Relaxed structures from a DFT study of the gas-phase abstraction MoF5 + SiH3 → MoF4 + SiH3F

They can include metastable forms and fragments. Learned potentials proposed many of the starting structures.

The products' complex (5 F, 3 H, 1 Mo and 1 Si atoms, triplet), relaxed in ωB97X-D3(BJ):
10
pbc="F F F"
Mo -0.083 0.95 1.327
F -0.224 2.595 0.499
F -0.72 1.427 3.021
F -1.353 -0.352 0.914
F 1.593 0.352 1.827
F 0.618 0.29 -0.747
Si 0.121 -1.068 -1.552
H 1.043 -1.163 -2.702
H 0.277 -2.196 -0.615
H -1.272 -0.834 -1.972

The products' complex (5 F, 3 H, 1 Mo and 1 Si atoms, triplet), relaxed in ωB97X-D3(BJ):
10
pbc="F F F"
Mo -1.526 -0.273 0.461
F -3.1 0.157 1.378
F -0.316 0.621 1.562
F -1.625 -2.114 0.565
F 0.446 -0.73 -0.6
F -1.918 0.555 -1.146
Si 1.764 0.268 -0.551
H 2.456 0.005 0.723
H 2.571 -0.134 -1.721
H 1.248 1.644 -0.671
